Relaxed structures: amorphous SiO2/HfO2 with an oxide layer of 75% Ce and 25% Zr

Each slab has the added oxide between SiO2 below and HfO2 above. Learned potentials melted, quenched and relaxed it. DFT then relaxed only its middle, for up to 12 steps.

A slab (Ce6Hf24O112Si24Zr2), relaxed in r2SCAN:
168
Lattice="10.5 0 0 0 10.5 0 0 0 29" pbc="T T F"
O 1.726 0.815 5.056
O 8.563 4.352 5.11
O 8.873 7.211 5.189
O 9.904 9.843 5.177
O 4.494 1.259 5.255
O 7.326 1.817 5.38
O 9.898 2.016 5.414
O 2.766 3.223 5.437
Si 0.227 0.651 5.718
Si 2.967 1.622 5.748
O 5.592 3.574 5.661
O 6.58 5.995 5.718
Si 8.563 2.838 5.795
Si 8.208 5.837 5.766
Si 5.797 2.002 5.923
O 1.761 5.754 5.942
Si 9.53 8.482 6.005
Si 2.728 4.519 6.391
Si 5.654 4.928 6.527
O 0.451 7.987 6.559
O 4.114 5.325 6.652
Si 1.43 6.865 7.093
O 8.553 8.902 7.218
O 0.432 0.506 7.334
O 2.876 1.287 7.342
O 8.64 5.703 7.336
O 8.455 3.114 7.409
O 5.712 1.647 7.494
O 2.737 7.598 7.723
O 4.421 9.744 7.735
O 2.188 3.916 7.806
O 6.353 4.644 7.973
Si 7.969 4.474 8.183
Si 1.719 0.686 8.317
O 0.811 6.047 8.345
Si 5.354 0.386 8.486
Si 3.382 8.811 8.518
O 6.681 10.021 8.636
Si 8.082 9.222 8.715
O 2.12 9.737 8.917
Si 1.641 4.871 9.063
O 8.032 7.761 9.472
O 9.073 10.127 9.607
O 1.51 1.54 9.693
O 8.342 4.354 9.715
O 4.106 8.055 9.761
O 4.889 0.72 9.976
O 0.536 4.143 9.982
O 2.717 5.649 10.023
Si 9.616 4.448 10.69
Si 3.474 6.913 10.729
Si 8.488 7.29 10.942
O 9.572 6.051 11.123
Si 9.199 10.089 11.227
Si 1.414 1.147 11.283
O 0.065 0.312 11.558
O 4.655 6.311 11.584
O 2.431 7.844 11.634
O 9.385 8.476 11.62
O 2.61 0.106 11.731
O 7.179 7.003 11.783
O 9.447 3.471 11.924
O 7.926 0.143 12.028
Ce 5.481 0.322 12.152
O 1.328 2.435 12.255
O 6.454 4.553 12.29
O 4.977 2.319 12.39
Si 5.999 6.099 12.441
Si 2.611 9.217 12.613
Si 0.011 2.998 13.112
Ce 0.569 6.928 13.127
Si 5.925 3.338 13.23
O 4.01 9.285 13.392
O 1.344 9.033 13.566
O 7.105 2.417 13.845
O 2.222 6.122 13.774
O 0.332 4.346 13.941
O 5.795 6.579 13.932
O 9.871 1.811 13.961
O 6.184 10.395 14.086
Zr 8.257 0.609 14.276
O 5.182 3.911 14.55
O 9.362 9.552 14.734
O 0.242 7.039 15.194
Zr 4.592 9.341 15.612
Ce 1.502 5.292 15.716
Ce 0.647 9.371 15.874
Ce 5.532 5.994 15.969
Ce 6.049 2.449 16.076
O 3.223 7.881 16.089
O 5.98 8.083 16.091
O 4.613 0.826 16.211
O 7.836 1.04 16.195
O 2.014 0.385 16.289
O 3.295 4.631 16.257
O 7.103 4.396 16.429
O 9.526 9.588 17.803
Hf 3.165 1.042 17.871
O 9.482 2.664 17.943
O 4.409 2.776 17.884
O 9.455 6.121 17.941
O 1.446 8.932 17.898
O 4.126 9.558 17.906
O 1.847 2.753 17.982
O 1.745 5.984 17.976
O 4.345 6.082 18.032
O 6.946 6.319 18.017
O 6.993 2.509 18.149
Hf 8.296 4.381 18.242
O 7.031 9.601 18.162
Hf 8.314 0.831 18.268
Hf 3.1 7.798 18.257
Hf 3.147 4.359 18.423
Hf 8.29 7.893 18.399
Hf 0.424 2.596 19.449
Hf 0.391 6.1 19.54
Hf 0.45 9.582 19.516
O 4.535 0.903 19.58
Hf 5.656 2.59 19.629
Hf 5.703 6.157 19.611
Hf 5.606 9.659 19.554
O 1.853 0.723 19.68
O 9.811 0.826 19.686
O 9.832 4.358 19.733
O 4.569 7.885 19.763
O 9.768 7.87 19.784
O 4.58 4.362 19.879
O 7.123 4.411 19.927
O 7.077 0.856 20.029
O 1.839 4.368 20.016
O 1.862 7.769 20.015
O 7.11 7.827 20.05
O 0.71 2.591 21.658
O 5.96 2.591 21.664
O 0.708 6.092 21.659
O 5.957 6.093 21.664
O 0.707 9.591 21.659
O 5.956 9.592 21.665
O 3.238 2.592 21.858
O 8.487 2.593 21.861
O 3.236 6.091 21.858
O 8.485 6.095 21.862
O 3.235 9.592 21.859
O 8.484 9.593 21.862
Hf 2.124 0.842 22.142
Hf 7.373 0.843 22.15
Hf 2.125 4.34 22.143
Hf 7.375 4.343 22.148
Hf 2.123 7.841 22.143
Hf 7.372 7.843 22.151
Hf 4.71 2.591 23.248
Hf 9.962 2.592 23.246
Hf 4.708 6.09 23.248
Hf 9.961 6.092 23.246
Hf 4.707 9.591 23.249
Hf 9.96 9.592 23.246
O 0.755 0.843 23.614
O 6.004 0.841 23.621
O 0.756 4.34 23.613
O 6.005 4.341 23.618
O 0.756 7.842 23.616
O 6.003 7.842 23.623
O 3.563 0.843 23.671
O 8.815 0.843 23.674
O 3.564 4.342 23.672
O 8.817 4.344 23.674
O 3.563 7.842 23.67
O 8.816 7.844 23.675

A slab (Ce6Hf24O112Si24Zr2), relaxed in r2SCAN:
168
Lattice="10.5 0 0 0 10.5 0 0 0 29" pbc="T T F"
O 9.453 1.031 5.071
O 2.692 1.472 5.083
O 0.976 9.902 5.062
O 3.265 4.152 5.305
O 4.354 6.725 5.329
O 9.105 8.671 5.269
O 3.424 9.337 5.256
O 8.498 3.562 5.452
Si 9.963 10.041 5.582
O 0.69 3.065 5.701
O 5.934 4.643 5.74
Si 2.359 10.477 5.678
Si 2.338 2.895 5.833
O 8.193 6.123 5.796
Si 9.647 2.476 5.865
Si 4.397 5.188 5.943
Si 4.208 8.184 6.076
Si 7.524 4.675 6.18
Si 8.807 7.499 6.402
O 5.645 8.907 6.354
O 9.979 10.101 7.204
O 2.252 0.192 7.31
O 10.143 7.243 7.265
O 9.347 2.107 7.428
O 2.799 2.696 7.39
O 3.351 7.867 7.429
O 3.961 5.355 7.512
O 7.769 8.031 7.509
Si 6.704 9.219 7.539
O 7.481 0.161 7.556
O 7.533 4.379 7.767
Si 9.003 0.622 7.986
Si 2.952 1.328 8.254
Si 3.072 6.487 8.264
O 1.5 6.109 8.397
O 4.458 0.77 8.518
Si 10.499 6.584 8.675
O 5.87 9.078 8.905
O 9.513 5.392 9.121
Si 8.106 4.584 9.286
O 9.158 0.697 9.604
O 2.083 1.415 9.614
Si 5.117 10.29 9.686
O 3.464 6.892 9.773
O 10.483 7.759 9.764
O 8.411 3.142 9.963
O 3.7 9.665 10.231
O 7.072 5.3 10.318
Si 9.095 1.911 10.724
Si 3.368 8.174 10.728
O 6.12 0.108 10.899
Si 0.314 8.156 11.288
O 0.045 2.3 11.398
O 1.923 8.54 11.388
Ce 1.685 0.782 11.564
O 10.078 9.564 11.579
O 4.503 7.793 11.788
O 8.359 1.401 12.098
O 3.412 1.833 12.136
Ce 7.794 9.659 12.195
Zr 6.797 5.367 12.302
O 0.083 6.926 12.265
O 7.755 7.366 12.468
O 5.429 3.76 12.799
O 8.412 4.421 12.891
Si 4.382 2.561 13.248
Si 4.387 7.62 13.372
O 5.47 6.446 13.62
O 0.557 0.837 13.735
Ce 9.666 2.833 13.755
O 4.361 9.169 13.937
O 5.112 1.313 14.019
Ce 9.399 6.796 14.021
O 3.033 7.113 14.072
O 6.824 9.877 14.062
O 0.262 4.784 14.161
O 9.677 9.023 14.191
O 3.385 3.29 14.301
Si 5.361 10.33 14.579
Si 10.335 10.34 14.866
Ce 4.262 5.043 15.118
O 7.776 5.92 15.108
O 9.096 0.803 15.348
O 8.19 2.898 15.51
Si 0.831 5.009 15.705
O 2.352 5.466 15.908
O 0.044 6.407 16.149
Ce 3.061 8.299 16.09
O 0.808 10.022 16.12
O 4.864 10.121 16.112
O 0.386 3.573 16.311
O 5.738 3.967 16.265
O 4.674 7.017 16.291
Hf 7.697 4.593 16.51
Si 8.25 1.589 16.626
O 7.246 0.475 17.282
O 9.529 1.555 17.741
O 7.438 2.775 17.808
O 9.232 4.99 17.931
O 1.587 8.361 17.947
O 4.597 1.659 18.128
O 4.158 5.11 18.11
O 4.098 8.638 18.052
O 9.532 8.592 18.059
O 1.521 1.574 18.215
O 6.716 5.314 18.17
O 6.648 8.497 18.182
Hf 0.256 10.276 18.229
Hf 5.459 10.268 18.153
O 1.293 5.085 18.282
Hf 0.08 6.809 18.314
Hf 0.266 3.278 18.381
Hf 5.392 3.479 18.363
Zr 5.327 6.896 18.461
Hf 8.04 1.612 19.549
Hf 2.962 1.609 19.634
Hf 8.085 8.64 19.569
Hf 2.768 5.097 19.653
Hf 8.07 5.057 19.694
Hf 2.757 8.601 19.667
O 9.223 10.451 19.679
O 9.257 3.266 19.83
O 9.153 6.802 19.779
O 3.951 10.332 19.762
O 3.942 3.377 19.869
O 3.902 6.879 19.909
O 1.366 10.188 19.977
O 6.664 10.486 19.951
O 1.457 3.337 20.09
O 6.628 3.371 20.07
O 6.647 6.838 20.127
O 1.348 6.907 20.06
O 2.544 1.608 21.733
O 7.794 1.608 21.735
O 2.543 5.102 21.731
O 7.793 5.104 21.736
O 2.542 8.607 21.729
O 7.791 8.605 21.734
O 0.016 1.611 21.929
O 5.265 1.603 21.923
O 0.014 5.106 21.927
O 5.265 5.1 21.928
O 0.014 8.607 21.929
O 5.264 8.602 21.925
Hf 1.133 3.359 22.217
Hf 6.383 3.352 22.216
Hf 1.128 6.856 22.213
Hf 6.379 6.852 22.216
Hf 1.13 10.358 22.215
Hf 6.381 10.353 22.216
Hf 3.797 1.602 23.317
Hf 9.046 1.607 23.32
Hf 3.794 5.1 23.317
Hf 9.046 5.104 23.32
Hf 3.792 8.601 23.314
Hf 9.043 8.605 23.319
O 4.944 3.349 23.742
O 2.502 3.356 23.692
O 7.752 3.356 23.693
O 10.194 3.358 23.746
O 2.498 6.857 23.684
O 4.939 6.85 23.74
O 7.748 6.859 23.691
O 10.19 6.854 23.742
O 2.5 10.353 23.688
O 4.941 10.352 23.738
O 7.749 10.356 23.691
O 10.191 10.357 23.741

A slab (Ce6Hf24O112Si24Zr2), relaxed in r2SCAN:
168
Lattice="10.5 0 0 0 10.5 0 0 0 30" pbc="T T F"
O 9.097 1.572 5.466
O 8.231 4.339 5.554
O 7.171 6.848 5.556
O 8.261 9.441 5.611
O 0.413 10.182 5.855
Si 9.341 0.075 6.117
O 5.529 4.785 6.226
Si 7.1 5.345 6.236
Si 7.196 8.347 6.243
O 3.192 10.084 6.207
Si 8.939 3.014 6.257
O 5.653 8.899 6.261
O 5.599 0.946 6.44
O 2.897 3.779 6.679
O 10.487 3.394 6.768
Si 4.717 10.113 6.827
Si 1.708 10.411 6.838
O 1.726 1.472 7.277
O 7.702 2.66 7.281
Si 1.526 3.075 7.342
Si 4.393 4.19 7.284
Si 6.295 1.896 7.578
O 9.164 0.213 7.734
O 7.541 5.536 7.796
O 7.702 8.119 7.773
O 5.116 2.912 7.98
O 1.435 9.415 8.095
O 4.487 10.1 8.436
O 4.138 5.215 8.517
Si 7.386 6.855 8.739
O 6.744 0.899 8.77
O 1.603 3.578 8.875
Si 8.28 0.438 9.055
O 5.848 6.997 9.238
O 3.552 7.745 9.276
Si 4.407 6.413 9.565
Si 4.048 9.238 9.745
Si 1.214 9.509 9.688
O 8.496 6.915 9.883
O 8.401 9.572 9.976
O 8.652 1.673 10.063
O 0.273 8.259 10.077
O 0.414 0.29 10.25
Si 1.209 3.867 10.42
O 2.652 9.736 10.391
O 0.074 4.993 10.594
Si 9.214 8.287 10.556
O 5.178 9.399 10.904
O 2.665 4.166 11.097
O 4.41 6.226 11.165
O 0.699 2.59 11.291
Si 8.185 1.652 11.635
Si 0.405 1.072 11.669
O 6.826 0.793 11.881
Ce 9 5.574 11.981
O 4.2 1.008 12.099
O 9.13 7.811 12.074
Si 5.465 10.447 12.138
O 7.958 3.141 12.213
O 9.459 0.923 12.373
O 6.701 5.628 12.432
Si 5.128 5.93 12.579
O 1.554 0.506 12.709
Si 2.887 4.197 12.693
O 4.473 4.474 12.951
Si 2.996 1.174 13.149
O 1.882 5.239 13.348
O 2.681 2.744 13.428
O 5.48 9.765 13.583
O 9.421 4.987 13.849
O 4.726 6.808 13.866
Ce 6.802 3.756 14.091
O 3.36 0.591 14.593
O 0.678 7.635 14.844
O 4.975 2.979 15.095
O 7.194 5.496 15.125
Ce 0.668 5.454 15.156
O 9.981 0.557 15.304
Ce 1.208 9.486 15.322
Hf 5.034 10.014 15.533
O 0.648 3.207 15.608
O 3.214 8.631 15.631
Zr 4.164 6.764 15.803
O 7.809 3.179 15.909
O 6.973 10.453 15.851
O 2.735 5.352 16.018
Si 0.229 1.751 16.145
Ce 3.265 2.744 16.077
O 1.701 1.112 16.538
O 5.395 8.343 16.736
O 5.344 5.388 16.851
O 4.625 1.011 16.98
Ce 7.744 4.902 17.02
O 10.236 9.153 17.115
Hf 8.453 10.472 17.069
O 9.88 5.478 17.201
O 9.805 1.677 17.503
O 3.863 3.33 18.36
O 7.547 9.17 18.414
O 7.399 1.157 18.525
O 3.961 6.861 18.556
Hf 5.306 1.657 18.742
Zr 5.592 8.323 18.741
O 6.386 3.56 18.795
Hf 4.966 5.081 18.759
O 1.239 6.939 18.829
O 2.141 9.967 18.772
O 1.139 3.459 18.88
Hf 0.539 8.887 18.931
O 6.645 6.517 19.032
Hf 0.014 5.311 19.143
O 9.143 3.764 19.331
O 5.204 10.212 19.417
Hf 10.304 1.897 19.457
O 9.689 10.262 19.539
O 9.084 6.526 20.008
O 3.81 1.629 20.229
Hf 2.619 3.292 20.249
Hf 7.712 10.41 20.165
Hf 2.719 6.844 20.317
Hf 7.59 3.205 20.424
O 3.784 5.019 20.435
Hf 3.195 10.159 20.439
Si 7.554 6.694 20.539
O 4.072 8.349 20.562
O 1.299 1.635 20.79
O 6.406 1.569 20.81
O 8.887 1.672 20.79
O 1.264 5.135 20.821
O 6.952 8.3 20.762
O 1.436 8.574 20.845
O 6.88 5.159 20.921
O 2.518 3.305 22.462
O 7.769 3.299 22.468
O 2.518 6.803 22.466
O 7.767 6.804 22.467
O 2.516 10.302 22.461
O 7.768 10.309 22.468
O 5.24 3.303 22.661
O 10.491 3.305 22.659
O 5.241 6.803 22.662
O 10.489 6.804 22.66
O 5.24 10.305 22.657
O 10.489 10.303 22.657
Hf 1.105 1.554 22.943
Hf 1.106 5.055 22.949
Hf 1.105 8.554 22.947
Hf 6.355 8.555 22.948
Hf 6.358 1.554 22.953
Hf 6.355 5.053 22.951
Hf 3.768 3.301 24.049
Hf 3.769 10.302 24.047
Hf 9.021 3.303 24.052
Hf 3.77 6.802 24.05
Hf 9.02 6.803 24.051
Hf 9.021 10.303 24.051
O 2.475 1.554 24.416
O 7.726 1.557 24.431
O 2.475 5.054 24.424
O 7.726 5.055 24.424
O 2.475 8.558 24.422
O 7.725 8.557 24.422
O 4.916 1.551 24.475
O 10.169 1.552 24.472
O 4.916 5.052 24.475
O 10.167 5.053 24.475
O 4.916 8.553 24.472
O 10.167 8.554 24.475

A slab (Ce6Hf24O112Si24Zr2), relaxed in r2SCAN:
168
Lattice="10.5 0 0 0 10.5 0 0 0 30" pbc="T T F"
O 8.393 4.509 5.439
O 8.244 7.063 5.429
O 7.973 9.884 5.513
O 0.347 5.81 5.65
O 7.394 2.097 5.781
O 5.726 4.216 5.914
O 3.001 4.612 5.943
Si 9.213 5.822 5.965
O 9.852 1.128 6.117
Si 7.237 3.66 6.217
Si 8.248 0.815 6.289
Si 8.273 8.459 6.27
O 0.649 3.451 6.36
O 4.195 2.248 6.55
Si 1.443 4.853 6.453
Si 4.308 3.884 6.637
O 9.821 8.393 6.707
Si 0.405 1.994 6.997
O 1.873 1.411 7.248
O 1.326 9.439 7.517
Si 3.43 1.327 7.637
O 9.158 5.789 7.592
O 7.431 8.527 7.685
O 3.8 10.243 7.742
O 7.784 0.582 7.843
O 7.485 3.846 7.83
O 1.698 5.361 7.984
Si 0.031 8.687 8.11
O 4.382 4.26 8.241
O 3.086 7.684 8.304
O 10.147 2.132 8.393
Si 2.68 9.255 8.365
Si 8.338 4.94 8.688
Si 7.905 9.722 8.724
Si 1.965 6.646 8.923
O 0.535 7.417 8.98
O 3.798 1.893 9.11
O 9.495 9.501 9.054
Si 4.698 3.192 9.418
O 7.423 6.101 9.362
O 6.209 2.713 9.615
O 2.552 9.629 9.925
Si 10.171 1.853 10.033
O 6.974 9.862 10.03
O 8.607 4.038 10.067
O 8.594 1.576 10.339
O 2.563 6.156 10.345
O 0.47 0.523 10.486
Si 7.533 2.761 10.555
O 5.219 6.521 10.645
O 4.241 4.03 10.739
Si 6.845 6.424 10.845
Si 3.924 5.65 11.044
O 0.273 2.968 11.086
Si 1.656 10.126 11.176
O 7.539 7.785 11.356
Si 7.199 9.356 11.564
O 7.224 5.283 11.916
O 0.163 6.219 11.924
O 6.905 2.723 12.037
O 1.171 8.872 12.041
O 2.387 0.725 12.135
O 8.445 10.163 12.226
Zr 9.37 4.944 12.472
O 5.919 9.485 12.543
O 3.713 5.529 12.621
Ce 1.161 2.178 12.988
Ce 5.274 3.815 13.04
Ce 1.833 7.136 13.158
O 3.792 8.111 13.25
O 9.237 3.162 13.593
O 0.998 4.467 13.598
O 3.507 2.794 13.721
Si 5.257 8.54 13.733
Si 8.812 10.241 13.807
O 6.347 7.288 13.923
O 8.764 6.076 13.984
O 10.284 0.391 14.124
O 8.601 8.71 14.313
Si 7.865 7.269 14.545
O 7.701 0.581 14.665
O 5.915 2.989 14.815
Hf 8.023 2.646 15.042
Si 1.129 4.196 15.198
O 5.22 9.238 15.202
O 1.121 2.571 15.326
O 1.828 7.413 15.306
O 2.594 0.558 15.754
O 2.578 4.663 15.802
Ce 3.847 2.414 15.898
O 7.829 4.294 16.093
O 0.1 5.078 16.066
O 7.833 7.223 16.171
Zr 0.487 0.671 16.274
O 9.153 1.923 16.517
O 5.334 0.934 16.716
Ce 7.133 9.716 16.685
O 9.45 9.796 16.771
Hf 1.722 6.263 16.953
Ce 3.582 9.467 16.972
Hf 8.743 5.604 17.142
O 1.343 9.741 17.638
O 10.473 6.923 17.847
O 4.532 3.287 17.868
O 5.551 8.688 17.851
O 2.999 7.464 17.961
O 0.574 1.565 18.079
O 7.415 0.685 18.344
O 9.56 4.056 18.378
Hf 10.035 8.819 18.387
O 2.075 4.854 18.513
O 3.598 0.627 18.56
Hf 9.018 2.067 18.594
O 7.354 5.909 18.624
Hf 5.622 1.7 18.659
O 8.071 8.579 18.745
O 7.223 3.039 19.155
Hf 1.797 0.652 19.522
Hf 6.415 7.728 19.465
Hf 3.651 4.027 19.657
Hf 0.555 4.232 19.793
O 10.28 10.084 19.94
O 2.124 2.728 19.973
Hf 2.879 7.411 20.045
O 4.484 5.968 20.063
O 2.256 9.247 20.095
O 10.14 2.415 20.309
O 4.822 2.498 20.28
Hf 7.638 4.739 20.26
O 9.509 5.425 20.484
O 1.438 6.19 20.628
O 5.433 8.853 20.676
O 6.85 6.479 21.236
O 9.058 7.792 21.562
O 8.421 3.581 21.751
O 3.406 4.114 21.855
Hf 9.831 9.644 21.929
O 3.423 0.734 22.015
O 6.037 0.732 21.964
O 8.744 0.837 21.992
O 5.934 4.179 21.974
O 3.473 7.584 21.979
O 0.652 4.207 22.198
Hf 10.482 6.203 22.18
Hf 4.914 2.46 22.351
Hf 5.02 5.994 22.381
O 0.724 0.548 22.522
Hf 10.082 2.405 22.457
O 0.746 8.151 22.728
Hf 4.821 9.673 22.693
Hf 7.595 7.415 23.052
O 5.619 7.942 23.182
Hf 7.506 4.107 23.376
O 8.899 5.84 23.388
Hf 7.374 0.794 23.529
Hf 2.2 4.209 23.5
O 8.334 9.315 23.491
Hf 2.44 7.556 23.637
Hf 2.299 0.93 23.661
O 3.547 2.53 23.891
O 6.267 2.546 23.859
O 3.625 5.822 23.9
O 6.468 5.781 23.878
O 1.17 5.965 23.942
O 8.743 2.463 24.01
O 1.069 2.539 24.063
O 3.001 9.511 24.086
O 5.758 10.351 24.268

A slab (Ce6Hf24O112Si24Zr2), relaxed in r2SCAN:
168
Lattice="10.5 0 0 0 10.5 0 0 0 30" pbc="T T F"
O 4.413 2.258 5.49
O 3.94 5.146 5.54
O 2.058 3.404 5.679
O 4.41 7.723 5.794
O 1.858 6.798 5.949
O 5.436 10.142 5.881
O 2.868 0.084 5.951
Si 3.628 3.621 6.024
O 9.622 7.086 5.998
Si 4.308 0.776 6.239
O 0.536 1.276 6.188
O 7.02 7.79 6.156
Si 3.434 6.524 6.276
Si 5.616 8.594 6.445
O 0.703 9.109 6.369
O 10.113 3.799 6.52
Si 0.883 2.815 6.608
O 7.891 5.193 6.629
Si 0.564 7.515 6.626
Si 8.194 6.815 6.75
Si 1.424 10.497 6.687
O 8.135 2.381 7.341
Si 8.693 3.921 7.293
O 3.928 3.719 7.613
O 4.317 1.161 7.831
O 3.536 6.479 7.886
O 1.507 2.741 8.124
O 5.439 8.671 8.062
O 0.491 7.145 8.222
O 1.609 0.13 8.309
O 8.406 7.182 8.33
O 6.822 0.281 8.359
Si 7.302 1.797 8.625
Si 4.563 2.6 8.568
O 6.127 2.892 8.665
O 8.848 4.271 8.854
Si 1.221 1.483 9.111
Si 6.03 9.64 9.212
O 10.114 1.438 9.276
Si 9.74 7.282 9.269
Si 3.944 6.292 9.464
O 5.39 5.53 9.68
O 3.916 2.682 10.018
O 9.767 8.709 10.029
O 5.161 0.129 10.227
O 7.822 1.828 10.17
O 9.833 6.05 10.336
O 4.168 7.709 10.279
O 6.643 8.629 10.323
Si 9.072 4.623 10.385
O 2.874 5.506 10.418
O 1.721 1.566 10.618
Si 9.351 1.696 10.669
O 7.656 4.872 11.098
Si 6.075 5.234 11.144
O 9.728 3.282 11.16
Si 3.03 2.242 11.277
Si 5.431 8.023 11.261
O 9.542 0.402 11.621
Si 9.843 9.254 11.587
Si 5.059 0.253 11.849
O 5.409 4.046 11.95
Si 2.517 5.138 11.979
O 6.011 6.692 11.963
O 3.695 1.08 12.167
O 2.556 3.499 12.157
O 0.837 8.964 12.159
O 0.978 5.503 12.317
O 4.996 9.166 12.35
O 8.824 8.345 12.45
O 6.105 0.926 12.864
O 3.302 5.892 13.19
Ce 6.631 3.186 13.586
Ce 1.038 7.467 13.689
O 8.763 2.835 13.905
Ce 10.476 3.963 13.886
O 7.172 5.164 14.049
Ce 7.965 7.114 14.079
O 9.878 6.054 14.186
O 4.802 3.678 14.831
O 10.083 8.702 14.843
O 1.673 4.162 14.962
O 3.528 9.182 15.018
Ce 5.267 10.283 15.01
O 6.802 8.763 15.068
Zr 3.373 5.199 15.235
O 10.108 0.957 15.344
O 6.794 1.861 15.644
O 2.048 6.945 15.555
Si 10.109 9.901 15.904
O 4.466 6.599 16.368
O 8.026 6.814 16.383
O 4.296 1.018 16.513
Hf 8.718 1.749 16.479
Zr 5.112 2.877 16.68
Hf 3.218 8.141 16.716
O 8.625 9.991 16.691
O 8.953 3.69 16.755
O 0.869 9.715 16.915
O 3.595 4.217 17.108
Hf 7.231 8.456 17.162
O 5.299 9.248 17.165
O 6.158 4.44 17.465
Hf 8.072 5.208 17.697
O 9.975 1.428 18.204
O 6.037 1.75 18.341
Hf 4.593 5.595 18.366
O 2.892 6.791 18.381
O 6.297 6.824 18.391
Hf 4.568 0.275 18.603
O 2.765 1.462 18.588
O 9.596 6.08 18.628
O 2.952 9.378 18.574
Hf 1.114 0.203 18.712
O 8.11 8.612 19.024
O 7.815 4.014 19.471
O 4.493 3.991 19.721
O 0.707 9.018 19.739
O 1.19 3.857 19.754
O 5.51 9.552 19.817
Ce 9.812 2.942 19.919
Hf 9.696 7.515 19.934
Hf 2.532 7.83 20.038
Hf 6.345 2.732 20.076
Hf 2.809 2.789 20.1
Hf 6.374 7.859 20.148
O 4.505 6.836 20.433
O 1.059 1.344 20.53
O 4.54 1.463 20.528
O 7.982 1.63 20.576
O 1.043 6.663 20.602
O 8.003 6.7 20.703
O 2.771 2.63 22.209
O 6.272 2.628 22.207
O 9.773 2.628 22.207
O 2.771 7.881 22.217
O 6.27 7.879 22.212
O 9.776 7.878 22.215
O 2.774 0.103 22.406
O 6.274 0.102 22.404
O 9.777 0.101 22.407
O 2.773 5.355 22.409
O 6.272 5.354 22.408
O 9.775 5.353 22.407
Hf 1.025 1.218 22.694
Hf 4.524 1.218 22.692
Hf 8.026 1.216 22.691
Hf 1.024 6.469 22.701
Hf 4.523 6.469 22.7
Hf 8.024 6.467 22.698
Hf 2.772 3.881 23.795
Hf 6.273 3.879 23.793
Hf 9.774 3.879 23.793
Hf 2.773 9.134 23.799
Hf 6.274 9.132 23.796
Hf 9.776 9.131 23.798
O 1.021 2.585 24.166
O 4.525 2.587 24.163
O 8.023 2.587 24.161
O 1.023 5.026 24.223
O 4.522 5.027 24.223
O 8.023 5.027 24.221
O 1.021 7.836 24.175
O 4.529 7.838 24.172
O 8.021 7.839 24.166
O 1.026 10.278 24.222
O 4.523 10.28 24.219
O 8.025 10.279 24.218
